Relaxed structures from a DFT study of a regular O atom near the interface of amorphous SiO2 on amorphous InGaZnO4 (model 2)

They can include metastable forms and reference structures, such as a clean host or a free molecule. Learned potentials proposed many of the starting structures, and made any amorphous part.

A reaction's end (Ga20HIn20O150Si35Zn20, charge +1), relaxed in HSE06:
246
Lattice="11 0 0 0 11 0 0 0 26.7144" pbc="T T T"
H 10.415 0.589 0.101
In 0.01 9.007 0.103
O 3.91 9.117 0.117
O 6.496 1.221 0.288
O 7.275 3.67 0.522
Zn 10.629 3.388 0.588
Zn 5.389 10.594 0.572
Zn 8.328 0.961 0.747
O 6.739 6.787 0.718
O 9.93 10.873 0.657
O 6.895 9.389 0.809
Zn 2.776 7.738 1.206
Ga 2.434 10.742 1.261
O 9.824 8.158 1.588
O 9.346 2.336 1.724
Zn 2.274 2.72 1.688
O 3.931 6.319 1.696
O 1.516 9.248 1.778
O 4.13 0.074 1.892
O 0.84 4.096 2.021
O 8.979 5.389 2.029
O 1.526 1.027 2.24
Zn 10.628 6.581 2.353
Zn 10.516 0.879 2.515
In 8.282 9.168 2.485
In 5.703 6.605 2.57
In 7.843 3.437 2.663
O 1.435 6.899 2.902
O 3.429 3.436 2.989
In 2.797 5.364 3.211
O 8.87 10.926 3.341
O 6.531 2.067 3.472
O 7.363 7.588 3.516
Ga 4.536 10.294 3.527
O 6.704 5.055 3.644
Ga 1.591 8.622 3.636
O 3.493 8.791 3.744
Ga 8.453 5.951 3.826
O 6.353 10.168 3.793
In 0.083 3.684 3.89
Zn 4.705 2.446 4.009
O 0.062 1.708 4.312
Zn 1.846 0.906 4.38
O 9.11 4.062 4.363
O 4.406 6.287 4.413
O 10.024 6.687 4.412
Ga 7.24 0.706 4.494
O 3.828 0.649 4.556
O 0.849 10.047 4.593
Zn 9.996 0.042 5.132
O 1.515 4.722 5.106
Zn 6.818 8.648 5.22
Ga 5.676 5.154 5.343
Ga 3.668 7.741 5.464
O 1.737 7.819 5.526
O 8.584 1.312 5.641
O 4.511 3.679 5.612
O 4.99 9.019 5.998
O 8.391 9.515 5.976
In 0.192 6.394 6.139
Ga 2.721 3.677 6.165
O 6.567 6.717 6.159
O 6.156 0.945 6.267
O 2.267 1.873 6.252
In 8.985 3.24 6.386
O 7.014 4.222 6.38
Ga 1.054 9.513 6.46
In 4.29 0.062 6.556
O 10.956 10.995 6.907
O 3.884 6.685 7.022
O 9.505 5.312 7.062
Zn 7.85 0.439 7.338
Zn 6.115 2.714 7.276
Ga 7.702 5.79 7.315
O 2.655 9.902 7.264
Ga 0.825 1.517 7.412
O 10.816 3.04 7.386
O 10.841 8.341 7.428
Zn 5.473 7.703 7.544
Ga 9.016 8.841 7.543
O 2.758 4.147 7.923
O 8.011 2.308 8.126
O 0.997 6.111 8.172
O 8.18 7.4 8.31
Ga 2.901 5.987 8.387
O 4.364 0.636 8.597
Zn 10.908 4.532 8.632
O 8.336 10.126 8.726
Zn 3.28 2.532 8.894
O 5.362 3.086 9.002
O 1.603 1.478 9.077
O 7.141 5.27 9.051
O 5.37 8.769 9.055
Ga 0.606 7.837 9.228
In 3.486 9.721 9.186
O 2.513 7.746 9.532
Ga 8.569 2.712 9.817
O 4.149 5.8 9.796
Ga 8.656 6.202 9.808
Ga 5.613 4.667 9.919
O 0.452 9.589 10.03
Zn 9.767 10.569 10.013
O 9.447 4.402 10.125
O 9.918 1.508 10.157
O 10.258 7.104 10.219
In 6.947 8.955 10.337
In 5.251 1.373 10.412
Ga 0.644 1.987 10.537
O 3.672 2.654 10.855
O 1.002 3.79 10.879
O 7.32 2.162 11.092
Ga 3.662 7.074 11.148
O 3.426 10.567 11.061
O 7.818 7.137 11.17
O 6.045 10.66 11.283
O 8.655 9.736 11.496
Ga 2.694 3.892 11.691
O 5.905 4.757 11.738
In 1.51 10.107 11.74
Zn 10.538 4.663 11.926
O 5.26 7.884 11.872
O 0.88 1.097 12.113
O 2.973 5.662 12.241
In 9.606 7.955 12.238
O 2.656 8.249 12.263
In 7.57 0.399 12.443
Zn 6.901 3.398 12.677
O 10.731 6.317 12.809
In 6.652 6.42 12.776
In 4.324 9.643 12.764
Zn 1.422 7.029 13.171
O 0.263 9.061 13.281
O 6.172 1.836 13.485
O 2.573 3.41 13.458
O 10.319 3.443 13.613
O 8.062 4.718 13.557
O 8.13 7.575 13.821
O 2.408 10.463 13.788
O 8.93 0.64 13.853
In 0.933 2.098 13.908
O 5.571 10.479 14.147
In 3.446 5.069 14.275
O 5.255 6.208 14.404
Si 1.101 9.837 14.472
Si 9.159 4.072 14.59
Si 5.597 0.981 14.745
O 0.139 0.052 14.987
O 2.147 6.492 15.053
Si 9.501 10.931 15.148
O 4.15 1.534 15.222
O 8.305 2.989 15.442
Si 8.142 8.072 15.361
O 8.992 9.429 15.362
O 4.002 8.224 15.585
O 1.639 2.432 15.747
Si 5.277 7.231 15.697
O 1.406 8.891 15.735
O 9.858 4.984 15.755
O 6.574 8.148 15.784
O 6.586 1.114 16.032
Si 2.5 7.752 16.026
Si 3.164 2.398 16.143
O 3.86 3.979 16.159
O 9.165 0.734 16.496
Si 7.972 1.811 16.489
O 8.792 7.16 16.5
O 5.07 6.22 16.942
Si 9.406 5.8 17.084
Si 4.671 4.731 17.411
O 2.542 7.476 17.596
O 3.207 1.933 17.675
O 5.966 3.892 17.768
O 7.957 2.359 18.005
O 8.307 4.997 17.95
O 10.574 6.194 18.133
O 0.8 0.785 18.438
Si 7.409 3.783 18.497
O 3.714 4.79 18.681
Si 2.083 1.754 18.811
Si 2.612 7.895 19.154
O 1.478 3.171 19.285
O 9.92 9.79 19.281
O 3.022 9.436 19.381
Si 10.921 0.048 19.592
Si 10.892 6.541 19.689
O 1.183 7.499 19.766
O 2.958 1.043 19.98
O 3.713 7.046 19.955
O 7.312 3.801 20.099
Si 3.844 5.462 20.154
O 10.021 1.123 20.422
O 9.748 7.428 20.433
O 0.147 5.133 20.466
Si 2.625 10.551 20.494
Si 9.37 8.989 20.621
O 1.032 10.47 20.631
Si 1.304 4.011 20.654
O 5.273 5.248 20.801
O 2.673 4.795 21.032
O 7.789 9.063 21.001
Si 6.533 4.441 21.359
O 1.051 2.914 21.81
Si 9.535 0.564 21.869
O 9.923 9.943 21.874
O 3.281 10.336 21.928
O 7.922 0.531 22.03
O 7.473 5.474 22.133
O 5.979 3.282 22.33
O 5.778 9.953 22.318
Si 7.369 10.005 22.278
O 10.212 1.471 23.012
Si 4.471 10.617 22.954
Si 0.593 2.292 23.21
O 4.752 1.169 23.252
O 9.661 4.887 23.418
O 8.937 7.311 23.384
Si 8.319 5.808 23.457
Si 5.3 2.629 23.61
O 7.927 9.619 23.764
O 1.592 1.287 24.022
O 4.007 3.461 24.185
O 0.586 3.503 24.273
O 0.898 6.069 24.343
Si 8.982 8.561 24.401
O 4.09 9.924 24.355
Si 10.808 4.877 24.527
O 6.386 2.6 24.825
O 7.501 5.526 24.798
O 3.241 7.426 24.789
O 10.4 9.1 24.877
O 5.752 8.188 25.343
Si 4.188 8.637 25.306
Si 2.062 6.477 25.384
Si 1.43 1.335 25.641
Si 3.507 3.672 25.7
O 8.322 7.992 25.819
O 2.769 5.08 25.899
O 10.204 4.862 26.056
O 0.014 1.793 26.233
O 2.503 2.477 26.275
O 1.805 10.892 26.261
Si 6.223 2.743 26.428
Si 6.865 8.104 26.495
O 1.375 7.28 26.605
O 4.761 3.402 26.704
In 8.258 5.482 26.687
